Relaxed surfaces of InSc2Co2 (P4/mbm)

Miller indices refer to the conventional cell with roughly a = 7.1 Å, c = 3.4 Å. A slab's termination, or an adsorbate's site, needn't be the most stable one. Unless it was free, the lattice is the bulk crystal's, which may come from another functional.

A (201) slab with N added as an adsorbate (12 Co, 6 In, 1 N and 12 Sc atoms, net moment 2.1 μB), relaxed in RPBE with the first 16 atoms held:
31
Lattice="7.1309 0 0 0 10.0201 0 0 0 21.057" pbc="T T F"
Sc 4.846 0.162 6.505
Co 4.576 2.805 6.495
Sc 5.85 5.172 6.505
Co 6.12 7.815 6.495
In 0.083 2.302 6.657
In 3.483 7.312 6.657
Sc 2.408 4.421 7.228
Sc 1.157 9.432 7.228
Co 2.704 1.74 7.304
Co 0.861 6.75 7.304
Co 6.275 0.428 8.623
Co 4.421 5.438 8.623
Sc 4.86 2.795 8.934
Sc 5.836 7.805 8.934
In 0 4.945 9.278
In 3.565 9.955 9.278
Sc 1.309 2.15 9.494
Sc 2.223 7.127 9.553
Co 2.724 4.487 9.971
Co 0.825 9.576 10.078
Co 6.341 3.055 11.23
Co 4.408 7.935 11.162
Sc 5.785 0.275 11.426
Sc 4.775 5.295 11.359
In 3.568 2.426 11.845
Co 1.003 1.687 11.891
Co 2.531 6.677 11.913
In 7.053 7.451 11.948
Sc 1.174 4.497 12.102
N 0.589 9.899 12.053
Sc 2.526 9.321 12.301

A (201) slab with N added as an adsorbate (12 Co, 6 In, 1 N and 12 Sc atoms, net moment 2.8 μB), relaxed in RPBE with the first 16 atoms held:
31
Lattice="7.1309 0 0 0 10.0201 0 0 0 21.057" pbc="T T F"
Sc 4.846 0.162 6.505
Co 4.576 2.805 6.495
Sc 5.85 5.172 6.505
Co 6.12 7.815 6.495
In 0.083 2.302 6.657
In 3.483 7.312 6.657
Sc 2.408 4.421 7.228
Sc 1.157 9.432 7.228
Co 2.704 1.74 7.304
Co 0.861 6.75 7.304
Co 6.275 0.428 8.623
Co 4.421 5.438 8.623
Sc 4.86 2.795 8.934
Sc 5.836 7.805 8.934
In 0 4.945 9.278
In 3.565 9.955 9.278
Sc 1.28 2.056 9.529
Sc 2.289 7.067 9.562
Co 0.896 9.378 9.787
Co 2.643 4.366 10.007
Co 6.22 3.351 11.202
Co 4.431 8.159 11.212
Sc 4.694 5.549 11.305
Sc 6.051 0.576 11.503
In 3.673 2.635 11.861
In 7.005 7.639 11.868
Co 1.042 2.407 12.002
Co 2.495 7.183 11.984
Sc 1.331 4.944 12.16
Sc 2.164 9.827 12.151
N 0.538 0.85 12.697

A (201) slab with N added as an adsorbate (12 Co, 6 In, 1 N and 12 Sc atoms, net moment 2.4 μB), relaxed in RPBE with the first 16 atoms held:
31
Lattice="7.1309 0 0 0 10.0201 0 0 0 21.057" pbc="T T F"
Sc 4.846 0.162 6.505
Co 4.576 2.805 6.495
Sc 5.85 5.172 6.505
Co 6.12 7.815 6.495
In 0.083 2.302 6.657
In 3.483 7.312 6.657
Sc 2.408 4.421 7.228
Sc 1.157 9.432 7.228
Co 2.704 1.74 7.304
Co 0.861 6.75 7.304
Co 6.275 0.428 8.623
Co 4.421 5.438 8.623
Sc 4.86 2.795 8.934
Sc 5.836 7.805 8.934
In 0 4.945 9.278
In 3.565 9.955 9.278
Sc 1.246 2.084 9.514
Sc 2.311 7.111 9.451
Co 0.923 9.383 9.946
Co 2.735 4.449 10.046
Co 6.143 3.019 11.08
Co 4.554 7.796 11.086
Sc 6.019 0.3 11.335
Sc 4.785 5.255 11.453
Co 1.675 0.815 11.621
Co 2.283 6.135 11.65
In 3.712 2.355 11.85
N 0.252 1.897 11.893
In 7.122 7.363 11.869
Sc 1.08 3.808 12.245
Sc 2.851 8.673 12.323

A (201) slab (12 Co, 6 In and 12 Sc atoms, net moment 2.4 μB), relaxed in RPBE with the first 16 atoms held:
30
Lattice="7.1309 0 0 0 10.0201 0 0 0 21.057" pbc="T T F"
Sc 4.846 0.162 6.505
Co 4.576 2.805 6.495
Sc 5.85 5.172 6.505
Co 6.12 7.815 6.495
In 0.083 2.302 6.657
In 3.483 7.312 6.657
Sc 2.408 4.421 7.228
Sc 1.157 9.432 7.228
Co 2.704 1.74 7.304
Co 0.861 6.75 7.304
Co 6.275 0.428 8.623
Co 4.421 5.438 8.623
Sc 4.86 2.795 8.934
Sc 5.836 7.805 8.934
In 0 4.945 9.278
In 3.565 9.955 9.278
Sc 1.293 2.089 9.621
Sc 2.272 7.099 9.624
Co 2.703 4.452 9.93
Co 0.862 9.464 9.933
Co 6.266 3.137 11.247
Co 4.431 8.146 11.248
Sc 5.97 0.467 11.325
Sc 4.725 5.477 11.325
In 3.646 2.582 11.897
In 7.048 7.592 11.898
Co 1.014 2.087 12.06
Sc 1.288 4.727 12.05
Co 2.549 7.099 12.063
Sc 2.279 9.736 12.051
